Relaxed structures: CrPd3

Biaxial strain was applied to CrPd3 in the (001) plane. Positive strain is tensile. The atoms and the rest of the lattice relaxed, so that the only stress is the imposed one.

CrPd3 (I4/mmm), spin-polarized, relaxed in PBEsol (VASP):
{"group": "I4/mmm", "cell": {"a": 3.845, "c": 15.269}, "sites": [["Cr", "4e", 0, 0, 0.126], ["Pd", "4c", 0, 0.5, 0], ["Pd", "4d", 0, 0.5, 0.25], ["Pd", "4e", 0, 0, 0.3753]]}

CrPd3 (I4/mmm), spin-polarized, relaxed in rMS-RPBEl (VASP):
{"group": "I4/mmm", "cell": {"a": 3.903, "c": 15.377}, "sites": [["Cr", "4e", 0, 0, 0.1245], ["Pd", "4c", 0, 0.5, 0], ["Pd", "4d", 0, 0.5, 0.25], ["Pd", "4e", 0, 0, 0.3743]]}

CrPd3 (I4/mmm), -0.8% biaxial strain in the (001) plane, spin-polarized, relaxed in PBEsol (VASP):
{"group": "I4/mmm", "cell": {"a": 3.814, "c": 15.414}, "sites": [["Cr", "4e", 0, 0, 0.1261], ["Pd", "4c", 0, 0.5, 0], ["Pd", "4d", 0, 0.5, 0.25], ["Pd", "4e", 0, 0, 0.3754]]}

CrPd3 (I4/mmm), -0.8% biaxial strain in the (001) plane, spin-polarized, relaxed in rMS-RPBEl (VASP):
{"group": "I4/mmm", "cell": {"a": 3.871, "c": 15.553}, "sites": [["Cr", "4e", 0, 0, 0.1241], ["Pd", "4c", 0, 0.5, 0], ["Pd", "4d", 0, 0.5, 0.25], ["Pd", "4e", 0, 0, 0.3743]]}

CrPd3 (I4/mmm), -0.8% biaxial strain in the (001) plane, spin-polarized, relaxed in r2SCAN (VASP) (doubtful):
{"group": "I4/mmm", "cell": {"a": 3.889, "c": 15.632}, "sites": [["Cr", "4e", 0, 0, 0.1242], ["Pd", "4c", 0, 0.5, 0], ["Pd", "4d", 0, 0.5, 0.25], ["Pd", "4e", 0, 0, 0.3743]]}

CrPd3 (I4/mmm), -1.6% biaxial strain in the (001) plane, spin-polarized, relaxed in PBEsol (VASP):
{"group": "I4/mmm", "cell": {"a": 3.783, "c": 15.559}, "sites": [["Cr", "4e", 0, 0, 0.1261], ["Pd", "4c", 0, 0.5, 0], ["Pd", "4d", 0, 0.5, 0.25], ["Pd", "4e", 0, 0, 0.3755]]}

CrPd3 (I4/mmm), -1.6% biaxial strain in the (001) plane, spin-polarized, relaxed in rMS-RPBEl (VASP) (doubtful):
{"group": "I4/mmm", "cell": {"a": 3.84, "c": 15.714}, "sites": [["Cr", "4e", 0, 0, 0.1238], ["Pd", "4c", 0, 0.5, 0], ["Pd", "4d", 0, 0.5, 0.25], ["Pd", "4e", 0, 0, 0.3743]]}

CrPd3 (I4/mmm), -1.6% biaxial strain in the (001) plane, spin-polarized, relaxed in r2SCAN (VASP) (doubtful):
{"group": "I4/mmm", "cell": {"a": 3.858, "c": 15.807}, "sites": [["Cr", "4e", 0, 0, 0.1239], ["Pd", "4c", 0, 0.5, 0], ["Pd", "4d", 0, 0.5, 0.25], ["Pd", "4e", 0, 0, 0.3742]]}

CrPd3 (I4/mmm), -2.4% biaxial strain in the (001) plane, spin-polarized, relaxed in PBEsol (VASP):
{"group": "I4/mmm", "cell": {"a": 3.752, "c": 15.704}, "sites": [["Cr", "4e", 0, 0, 0.1262], ["Pd", "4c", 0, 0.5, 0], ["Pd", "4d", 0, 0.5, 0.25], ["Pd", "4e", 0, 0, 0.3755]]}

CrPd3 (I4/mmm), -2.4% biaxial strain in the (001) plane, spin-polarized, relaxed in rMS-RPBEl (VASP) (doubtful):
{"group": "I4/mmm", "cell": {"a": 3.809, "c": 15.875}, "sites": [["Cr", "4e", 0, 0, 0.1236], ["Pd", "4c", 0, 0.5, 0], ["Pd", "4d", 0, 0.5, 0.25], ["Pd", "4e", 0, 0, 0.3743]]}

CrPd3 (I4/mmm), -2.4% biaxial strain in the (001) plane, spin-polarized, relaxed in r2SCAN (VASP) (doubtful):
{"group": "I4/mmm", "cell": {"a": 3.826, "c": 15.992}, "sites": [["Cr", "4e", 0, 0, 0.1237], ["Pd", "4c", 0, 0.5, 0], ["Pd", "4d", 0, 0.5, 0.25], ["Pd", "4e", 0, 0, 0.3742]]}

CrPd3 (I4/mmm), -2.4% biaxial strain in the (001) plane, other dimensions held, spin-polarized, relaxed in PBEsol (VASP):
{"group": "I4/mmm", "cell": {"a": 3.752, "c": 15.269}, "sites": [["Cr", "4e", 0, 0, 0.1262], ["Pd", "4c", 0, 0.5, 0], ["Pd", "4d", 0, 0.5, 0.25], ["Pd", "4e", 0, 0, 0.3754]]}

CrPd3 (I4/mmm), -2.4% biaxial strain in the (001) plane, other dimensions held, spin-polarized, relaxed in rMS-RPBEl (VASP) (doubtful):
{"group": "I4/mmm", "cell": {"a": 3.809, "c": 15.385}, "sites": [["Cr", "4e", 0, 0, 0.1244], ["Pd", "4c", 0, 0.5, 0], ["Pd", "4d", 0, 0.5, 0.25], ["Pd", "4e", 0, 0, 0.3744]]}

CrPd3 (I4/mmm), -2.4% biaxial strain in the (001) plane, other dimensions held, spin-polarized, relaxed in r2SCAN (VASP) (doubtful):
{"group": "I4/mmm", "cell": {"a": 3.826, "c": 15.455}, "sites": [["Cr", "4e", 0, 0, 0.1242], ["Pd", "4c", 0, 0.5, 0], ["Pd", "4d", 0, 0.5, 0.25], ["Pd", "4e", 0, 0, 0.3743]]}
